Relaxed structures: TiAl3

The amount of Bi in TiAl3 was varied, by putting it in place of one Ti atom (site 2 of 2) in cells of 32 and 16 atoms. In each cell the atoms and the lattice relaxed.

TiAl3 (I4/mmm), relaxed in HSE12s:
{"group": "I4/mmm", "cell": {"a": 3.846, "c": 33.646}, "sites": [["Al", "4c", 0, 0.5, 0], ["Al", "4d", 0, 0.5, 0.25], ["Al", "4e", 0, 0, 0.1873], ["Al", "4e", 0, 0, 0.4378], ["Al", "8g", 0, 0.5, 0.1235], ["Ti", "4e", 0, 0, 0.058], ["Ti", "4e", 0, 0, 0.3137]]}

Bi substituting for Ti (site 2 of 2) in TiAl3 (I4/mmm), 12.5% Bi, relaxed in r2SCAN:
32
Lattice="-3.8694 3.8694 0 -3.902 -3.902 0.0011 1.9488 1.9488 17.2157" pbc="T T T"
Al -3.951 -2.02 0.062
Al -5.889 -0.082 0.062
Al -2.004 -0.071 0.06
Al -3.94 1.865 0.06
Ti -3.947 -0.077 2.007
Ti -0.061 -0.061 2.016
Al -2.013 -2.013 2.14
Al -1.995 1.874 2.133
Al -3.956 -2.019 4.192
Al -5.889 -0.087 4.192
Al -2.006 -0.07 4.19
Al -3.939 1.863 4.19
Ti -2.01 -2.01 6.305
Al -3.94 -0.07 6.256
Al -0.067 -0.068 6.313
Ti -2.002 1.868 6.324
Al -3.968 -1.955 8.287
Al -5.825 -0.099 8.287
Al -2.039 -0.076 8.396
Al -3.945 1.831 8.396
Al -2.042 1.827 10.709
Al -1.037 -1.037 10.777
Ti -3.937 -0.068 10.793
Bi 0.905 0.904 10.777
Al -2.036 -0.072 13.147
Al -3.942 1.833 13.147
Al -0.068 1.948 13.268
Al -1.921 3.801 13.268
Al -0.073 -0.073 15.189
Ti -2.015 -2.015 15.313
Al -3.935 -0.066 15.251
Ti -1.997 1.872 15.285

Bi substituting for Ti (site 2 of 2) in TiAl3 (I4/mmm), 12.5% Bi, relaxed in PBEsol:
32
Lattice="-3.859 3.859 0 -3.8906 -3.8906 0.002 1.9411 1.9411 17.2221" pbc="T T T"
Al -3.939 -2.014 0.063
Al -5.872 -0.081 0.063
Al -1.998 -0.071 0.061
Al -3.93 1.86 0.061
Ti -3.935 -0.076 2.006
Ti -0.061 -0.061 2.014
Al -2.006 -2.007 2.139
Al -1.99 1.869 2.131
Al -3.944 -2.013 4.193
Al -5.872 -0.085 4.193
Al -2 -0.069 4.19
Al -3.927 1.859 4.19
Ti -2.003 -2.003 6.304
Al -3.926 -0.068 6.26
Al -0.067 -0.067 6.311
Ti -1.995 1.864 6.323
Al -3.954 -1.953 8.286
Al -5.812 -0.095 8.286
Al -2.029 -0.074 8.398
Al -3.932 1.83 8.398
Al -2.038 1.821 10.735
Al -1.044 -1.045 10.779
Ti -3.928 -0.07 10.8
Bi 0.895 0.895 10.776
Al -2.03 -0.074 13.153
Al -3.933 1.829 13.153
Al -0.07 1.935 13.275
Al -1.924 3.789 13.275
Al -0.076 -0.076 15.201
Ti -2.012 -2.012 15.324
Al -3.925 -0.067 15.258
Ti -1.994 1.865 15.296

Bi substituting for Ti (site 2 of 2) in TiAl3 (I4/mmm), 12.5% Bi, relaxed in HSE06:
32
Lattice="-3.8659 3.8659 0 -3.9004 -3.9004 0.0037 1.9421 1.9421 17.2476" pbc="T T T"
Al -3.95 -2.021 0.064
Al -5.887 -0.084 0.064
Al -2.003 -0.072 0.061
Al -3.938 1.863 0.061
Ti -3.945 -0.079 2.004
Ti -0.062 -0.062 2.014
Al -2.013 -2.013 2.142
Al -1.994 1.871 2.133
Al -3.953 -2.018 4.203
Al -5.884 -0.088 4.203
Al -2.006 -0.071 4.199
Al -3.937 1.86 4.199
Ti -2.009 -2.009 6.316
Al -3.937 -0.071 6.267
Al -0.067 -0.068 6.326
Ti -2 1.866 6.345
Al -3.96 -1.952 8.297
Al -5.818 -0.094 8.297
Al -2.039 -0.078 8.407
Al -3.944 1.827 8.407
Al -1.048 -1.048 10.801
Ti -3.936 -0.071 10.817
Bi 0.893 0.893 10.79
Al -2.043 1.823 10.755
Al -2.041 -0.083 13.177
Al -3.949 1.824 13.177
Al -0.07 1.94 13.296
Al -1.925 3.796 13.296
Al -0.08 -0.08 15.22
Ti -2.022 -2.022 15.35
Al -3.94 -0.074 15.285
Ti -2.001 1.865 15.311

Bi substituting for Ti (site 2 of 2) in TiAl3 (I4/mmm), 25% Bi, relaxed in r2SCAN:
16
Lattice="0 -3.8956 0 -3.8956 0 0 1.9478 -1.9478 -18.3606" pbc="T T T"
Al -1.948 -3.896 -18.142
Al 0 -1.948 -18.142
Ti -1.948 -1.948 -16.207
Al 0 -3.896 -16.059
Al -1.948 -3.896 -14.018
Al 0 -1.948 -14.018
Ti 0 -3.896 -11.901
Al -1.948 -1.948 -11.899
Al -1.948 -3.896 -9.853
Al 0 -1.948 -9.853
Al 0 -3.896 -7.959
Bi -1.948 -1.948 -6.005
Al -1.948 -3.896 -3.809
Al 0 -1.948 -3.809
Ti 0 -3.896 -1.78
Al -1.948 -1.948 -1.792

Bi substituting for Ti (site 2 of 2) in TiAl3 (I4/mmm), 25% Bi, relaxed in PBEsol:
16
Lattice="0 -3.8826 0 -3.8826 0 0 1.9413 -1.9413 -18.1833" pbc="T T T"
Al -1.941 -3.883 -17.99
Al 0 -1.941 -17.99
Ti -1.941 -1.941 -16.057
Al 0 -3.883 -15.905
Al -1.941 -3.883 -13.862
Al 0 -1.941 -13.862
Ti 0 -3.883 -11.754
Al -1.941 -1.941 -11.742
Al -1.941 -3.883 -9.697
Al 0 -1.941 -9.697
Al 0 -3.883 -7.755
Bi -1.941 -1.941 -6.059
Al -1.941 -3.883 -3.832
Al 0 -1.941 -3.832
Ti 0 -3.883 -1.802
Al -1.941 -1.941 -1.815

Bi substituting for Ti (site 2 of 2) in TiAl3 (I4/mmm), 25% Bi, relaxed in HSE06:
16
Lattice="0 -3.8931 0 -3.8931 0 0 1.9465 -1.9465 -18.3093" pbc="T T T"
Al -1.947 -3.893 -18.102
Al 0 -1.947 -18.102
Ti -1.947 -1.947 -16.174
Al 0 -3.893 -16.019
Al -1.947 -3.893 -13.972
Al 0 -1.947 -13.972
Ti 0 -3.893 -11.851
Al -1.947 -1.947 -11.845
Al -1.947 -3.893 -9.802
Al 0 -1.947 -9.802
Al 0 -3.893 -7.876
Bi -1.947 -1.947 -6.014
Al -1.947 -3.893 -3.827
Al 0 -1.947 -3.827
Ti 0 -3.893 -1.793
Al -1.947 -1.947 -1.805

Bi substituting for Ti (site 2 of 2) in TiAl3 (I4/mmm), 25% Bi, relaxed in HSE12s:
16
Lattice="0 -3.8904 0 -3.8904 0 0 1.9452 -1.9452 -18.2854" pbc="T T T"
Al -1.945 -3.89 -18.079
Al 0 -1.945 -18.079
Ti -1.945 -1.945 -16.151
Al 0 -3.89 -15.999
Al -1.945 -3.89 -13.954
Al 0 -1.945 -13.954
Ti 0 -3.89 -11.838
Al -1.945 -1.945 -11.831
Al -1.945 -3.89 -9.79
Al 0 -1.945 -9.79
Al 0 -3.89 -7.864
Bi -1.945 -1.945 -6.006
Al -1.945 -3.89 -3.821
Al 0 -1.945 -3.821
Ti 0 -3.89 -1.791
Al -1.945 -1.945 -1.802
